Relaxed crystal structures

Cu7Zn4Ge (P-1), relaxed in r2SCAN:
{"group": "P-1", "cell": {"a": 4.558, "b": 5.137, "c": 6.876, "alpha": 76.29, "beta": 72.76, "gamma": 88.92}, "sites": [["Cu", "1a", 0, 0, 0], ["Cu", "2i", 0.1647, 0.4173, 0.3349], ["Cu", "2i", 0.3315, 0.8306, 0.6709], ["Cu", "2i", 0.4981, 0.2488, 0.9984], ["Zn", "2i", 0.1729, 0.9216, 0.333], ["Zn", "2i", 0.3364, 0.329, 0.662], ["Ge", "1c", 0, 0.5, 0]]}

Cu7Zn4Sn (P-1), relaxed in r2SCAN:
{"group": "P-1", "cell": {"a": 4.617, "b": 5.23, "c": 6.991, "alpha": 75.84, "beta": 72.97, "gamma": 88.85}, "sites": [["Cu", "1a", 0, 0, 0], ["Cu", "2i", 0.1679, 0.4151, 0.3444], ["Cu", "2i", 0.3392, 0.8369, 0.6607], ["Cu", "2i", 0.504, 0.2401, 0.9985], ["Zn", "2i", 0.1673, 0.9245, 0.331], ["Zn", "2i", 0.3451, 0.325, 0.66], ["Sn", "1c", 0, 0.5, 0]]}

Cu7Zn4Ge (P1), relaxed in r2SCAN:
{"group": "P1", "cell": {"a": 4.559, "b": 5.164, "c": 6.966, "alpha": 111.17, "beta": 101.66, "gamma": 90.5}, "sites": [["Cu", "1a", 0, 0, 0], ["Cu", "1a", 0.0023, 0.5044, 0.002], ["Cu", "1a", 0.2153, 0.3307, 0.6703], ["Cu", "1a", 0.4325, 0.6596, 0.3355], ["Cu", "1a", 0.4925, 0.7585, 0.0013], ["Cu", "1a", 0.7186, 0.079, 0.6651], ["Cu", "1a", 0.9307, 0.4085, 0.3352], ["Zn", "1a", 0.2142, 0.827, 0.6638], ["Zn", "1a", 0.4244, 0.1608, 0.3396], ["Zn", "1a", 0.722, 0.579, 0.6717], ["Zn", "1a", 0.9285, 0.9041, 0.3293], ["Ge", "1a", 0.5116, 0.2645, 0.0022]]}

Cu7Cd4Ge (P-1), relaxed in r2SCAN:
{"group": "P-1", "cell": {"a": 4.927, "b": 5.419, "c": 6.865, "alpha": 88.48, "beta": 75.86, "gamma": 94.95}, "sites": [["Cu", "1a", 0, 0, 0], ["Cu", "2i", 0.1721, 0.4674, 0.3163], ["Cu", "2i", 0.266, 0.7907, 0.7039], ["Cu", "2i", 0.5028, 0.263, 1.0039], ["Cd", "2i", 0.2181, 0.9731, 0.3229], ["Cd", "2i", 0.3311, 0.304, 0.6464], ["Ge", "1c", 0, 0.5, 0]]}

Cu7Zn4Si (P-1), relaxed in r2SCAN:
{"group": "P-1", "cell": {"a": 4.539, "b": 5.087, "c": 6.822, "alpha": 76.25, "beta": 72.74, "gamma": 88.69}, "sites": [["Cu", "1a", 0, 0, 0], ["Cu", "2i", 0.1611, 0.4195, 0.3294], ["Cu", "2i", 0.3278, 0.8247, 0.6768], ["Cu", "2i", 0.4941, 0.2535, 0.998], ["Zn", "2i", 0.1754, 0.9212, 0.3343], ["Zn", "2i", 0.3328, 0.3289, 0.6626], ["Si", "1c", 0, 0.5, 0]]}

Cu7Ga5 (P-1), relaxed in r2SCAN:
{"group": "P-1", "cell": {"a": 4.636, "b": 5.254, "c": 6.513, "alpha": 91.27, "beta": 102.96, "gamma": 90.24}, "sites": [["Cu", "1a", 0, 0, 0], ["Cu", "2i", 0.2162, 0.5019, 0.6646], ["Cu", "2i", 0.2718, 0.76, 0.3348], ["Cu", "2i", 0.4961, 0.7452, 0.002], ["Ga", "1c", 0, 0.5, 0], ["Ga", "2i", 0.2287, 0.0085, 0.6826], ["Ga", "2i", 0.2929, 0.269, 0.3368]]}

Cu7Zn5 (P-1), relaxed in r2SCAN:
{"group": "P-1", "cell": {"a": 4.566, "b": 5.099, "c": 6.788, "alpha": 78.43, "beta": 72.4, "gamma": 89.65}, "sites": [["Cu", "1a", 0, 0, 0], ["Cu", "2i", 0.1666, 0.4186, 0.3344], ["Cu", "2i", 0.3296, 0.8308, 0.6696], ["Cu", "2i", 0.4978, 0.2512, 1.0018], ["Zn", "2i", 0.173, 0.9237, 0.3281], ["Zn", "2i", 0.3348, 0.3309, 0.6668], ["Zn", "1c", 0, 0.5, 0]]}
